Relaxed surfaces of Sr3Cu2Sc2O5S2 (I4/mmm)

Miller indices refer to the conventional cell with roughly a = 4.1 Å, c = 26.0 Å. A slab's termination, or an adsorbate's site, needn't be the most stable one. Unless it was free, the lattice is the bulk crystal's, which may come from another functional.

A (001) slab (2 Cu, 5 O, 2 S, 2 Sc and 3 Sr atoms), relaxed in r2SCAN with the first 4 atoms held:
14
Lattice="4.0679 0 0 0 4.0679 0 0 0 26.3896" pbc="T T F"
Cu 2.034 0 12.206
Cu 0 2.034 12.206
S 2.034 2.034 13.525
Sr 0 0 14.942
Sc 0 0 7.907
O 2.034 0 8.115
O 0 2.034 8.115
Sr 2.034 2.034 9.491
S 0 0 10.885
O 2.034 0 16.506
O 0 2.034 16.506
Sc 2.034 2.034 16.832
Sr 0 0 18.464
O 2.034 2.034 18.774

A (105) slab (16 Cu, 40 O, 16 S, 16 Sc and 24 Sr atoms), relaxed in r2SCAN with the first 42 atoms held:
112
Lattice="8.1359 0 0 -2.034 16.4801 0 0 0 28.204" pbc="T T F"
Sr 2.034 8.51 11.789
Sr 6.102 8.51 11.789
O 0 15.733 12.284
O 4.068 15.733 12.284
S 2.034 2.809 12.487
S 6.102 2.809 12.487
S 0 6.141 12.516
S 4.068 6.141 12.516
O 0 12.715 12.502
O 4.068 12.715 12.502
O 0 9.696 12.719
O 4.068 9.696 12.719
Sr 0 0.439 13.214
Sr 4.068 0.439 13.214
Cu 0 3.847 13.302
Cu 4.068 3.847 13.302
Sc 0 14.271 13.722
Sc 4.068 14.271 13.722
O 2.034 14.478 13.884
O 6.102 14.478 13.884
Sr 2.034 11.459 14.102
Sr 6.102 11.459 14.102
O 2.034 8.441 14.32
O 6.102 8.441 14.32
Sc 0 8.648 14.482
Sc 4.068 8.648 14.482
Cu 2.034 2.592 14.902
Cu 6.102 2.592 14.902
Sr 2.034 6 14.99
Sr 6.102 6 14.99
O 0 13.223 15.485
O 4.068 13.223 15.485
S 2.034 0.298 15.688
S 6.102 0.298 15.688
S 0 3.63 15.717
S 4.068 3.63 15.717
O 0 10.204 15.703
O 4.068 10.204 15.703
O 0 7.186 15.92
O 4.068 7.186 15.92
Sr 2.034 14.409 16.415
Sr 6.102 14.409 16.415
O 6.099 13.768 7.61
O 2.028 13.284 7.761
Sr 8.129 0.001 8.164
Sc 0.001 13.592 8.179
Sc 4.058 13.585 8.18
Sr 2.019 10.88 8.619
Sr 6.109 10.675 8.653
O 1.79 1.523 8.896
O 6.317 1.522 8.893
Cu 5.318 7.041 9.014
Cu 2.005 7.314 9.027
S 3.937 8.675 9.139
Sr 4.046 2.636 9.189
S 1.974 5.074 9.158
S 6.142 5.086 9.225
O -0.094 11.981 9.27
O 4.158 11.979 9.274
S 0.091 8.626 9.358
O -0.069 14.968 9.527
O 4.126 14.963 9.526
Sr -0.031 2.941 9.909
Cu -0.228 6.372 10.089
Cu 3.691 5.764 10.358
Sc 2.066 0.317 10.473
Sc 6.052 0.309 10.467
O -0.009 0.332 10.683
O 4.061 0.549 10.676
O 6.099 10.909 11.082
O 2.041 11.046 11.073
Sr 2.022 14.184 11.054
Sr 6.102 14.21 11.106
Sc -0.003 11.141 11.268
Sc 4.074 11.165 11.272
Cu 5.774 4.857 11.476
Cu 1.695 4.947 11.557
Cu 0.339 1.492 16.647
Cu 4.396 1.581 16.728
Sc 0.003 11.778 16.936
Sc 4.062 11.754 16.932
Sr 2.034 8.709 17.098
O 6.095 11.873 17.131
O 2.037 12.01 17.122
Sr 6.114 8.735 17.151
O 6.109 5.889 17.528
O 2.043 6.107 17.521
Sc -0.032 6.122 17.731
Sc 4.118 6.13 17.737
Cu 6.479 0.675 17.846
Cu 2.262 0.067 18.115
Sr 2.065 3.498 18.295
O 0.069 7.951 18.677
O 4.01 7.956 18.678
S -0.091 14.293 18.846
O 0.094 10.938 18.934
O 3.978 10.94 18.93
S 0.06 1.365 19.046
S 4.028 1.353 18.979
Sr 6.124 3.803 19.015
S 4.199 14.244 19.065
Cu 6.131 15.605 19.177
Cu 2.818 15.878 19.19
O 0.244 4.916 19.308
O 3.853 4.917 19.311
Sr 6.117 12.039 19.585
Sr 2.027 12.244 19.551
Sr 2.041 6.438 20.04
Sc -0.001 9.327 20.025
Sc 4.078 9.334 20.024
O 6.107 9.635 20.443
O 2.037 9.151 20.594

A (101) slab (6 Cu, 15 O, 6 S, 6 Sc and 9 Sr atoms), relaxed in r2SCAN with the first 14 atoms held:
42
Lattice="4.0679 0 0 -2.034 13.1265 0 0 0 27.0034" pbc="T T F"
O 2.034 9.967 11.719
Sc 0 10.227 11.759
O 0 12.181 12.066
Sc 2.034 1.009 12.373
O 0 1.268 12.413
S 2.034 4.157 12.866
Cu 0 5.46 13.071
Sr 2.034 8.163 13.495
O 0 9.652 13.728
Sr 2.034 11.866 14.075
O 2.034 0.953 14.423
Sr 0 2.442 14.656
Cu 2.034 5.145 15.08
S 0 6.449 15.285
O 2.034 10.35 7.658
Sc 0 10.797 7.879
Sc 2.034 1.493 8.411
O 0 1.77 8.395
O 0 12.645 8.498
S 2.034 5.11 8.898
Cu 0 5.883 9.517
Sr 2.034 8.62 9.537
O 0 9.987 9.654
Sr 2.034 12.582 10.078
O 2.034 1.627 10.378
Sr 0 3.082 10.56
Cu 2.034 5.645 11.156
S 0 7.204 11.438
O 2.034 9.314 15.845
Sc 0 9.547 15.828
O 0 11.54 16.021
Sc 2.034 0.397 16.4
O 0 0.475 16.434
S 2.034 3.281 16.735
Cu 0 5.153 17.062
Sr 2.034 11.309 17.747
Sr 2.034 7.75 17.871
O 0 9.269 17.892
O 2.034 0.322 18.475
Sr 0 1.788 18.58
Cu 2.034 4.664 18.57
S 0 5.375 19.294

A (103) slab (12 Cu, 30 O, 12 S, 12 Sc and 18 Sr atoms), relaxed in r2SCAN with the first 30 atoms held:
84
Lattice="8.1359 0 0 -2.034 14.3318 0 0 0 26.4425" pbc="T T F"
Sr 2.034 12.6 11.381
Sr 6.102 12.6 11.381
S 2.034 3.807 11.739
S 6.102 3.807 11.739
O 2.034 0.296 12.335
O 6.102 0.296 12.335
Cu 0 5.001 12.301
Cu 4.068 5.001 12.301
O 2.034 9.706 12.267
O 6.102 9.706 12.267
Sc 0 9.944 12.379
Sc 4.068 9.944 12.379
Sr 0 1.659 12.977
Sr 4.068 1.659 12.977
O 0 11.734 13.221
O 4.068 11.734 13.221
Sr 2.034 7.477 13.466
Sr 6.102 7.477 13.466
Cu 2.034 4.135 14.141
Cu 6.102 4.135 14.141
O 0 8.84 14.108
O 4.068 8.84 14.108
Sc 0 13.524 14.064
Sc 4.068 13.524 14.064
O 2.034 13.761 14.175
O 6.102 13.761 14.175
S 0 5.329 14.703
S 4.068 5.329 14.703
Sr 2.034 10.868 15.062
Sr 6.102 10.868 15.062
Sr -0.005 0.106 8.149
S 1.992 5.735 8.1
S 6.264 6.011 8.176
O 6.103 11.694 8.234
Cu 4.108 6.094 8.44
O 1.801 1.774 8.541
O 6.326 1.799 8.545
O 2.038 11.208 8.474
Sr 4.045 2.839 8.607
Sc 0.018 11.58 8.766
Sc 4.054 11.584 8.765
Sr 0.007 3.343 9.219
Cu 0.155 6.4 9.218
Sr 2.045 8.974 9.823
O -0.034 13.223 9.788
O 4.103 13.232 9.778
Sr 6.104 8.816 9.874
O -0.077 10.327 10.248
Sc 6.057 0.865 10.349
Cu 2.487 5.492 10.311
Cu 5.717 5.474 10.313
O 4.151 10.33 10.251
Sc 2.074 0.855 10.352
O -0.002 0.962 10.503
O 4.065 1.22 10.455
S 4.048 7.121 11.208
S 0.015 7.177 11.29
S 2.019 1.959 15.152
S 6.122 2.014 15.235
O 2.036 8.173 15.94
O 6.105 7.916 15.988
Cu -0.453 3.644 16.131
Cu 4.453 3.662 16.129
Sc -0.04 8.28 16.09
Sc 4.113 8.271 16.094
O 0.077 13.141 16.194
O 3.985 13.138 16.191
Sr -0.011 0.162 16.62
Sr 4.066 0.32 16.568
O 0.034 10.245 16.655
O 4.033 10.236 16.664
Cu 1.879 2.736 17.224
Sr 2.026 5.792 17.223
Sc -0.018 11.888 17.677
Sc 4.082 11.884 17.677
Sr 6.125 6.297 17.835
O 3.844 7.337 17.897
O 0.233 7.362 17.901
Cu 6.062 3.042 18.002
O 6.098 12.26 17.968
O 2.033 11.774 18.209
S 3.906 3.125 18.267
S 0.042 3.401 18.343
Sr 2.039 9.03 18.294
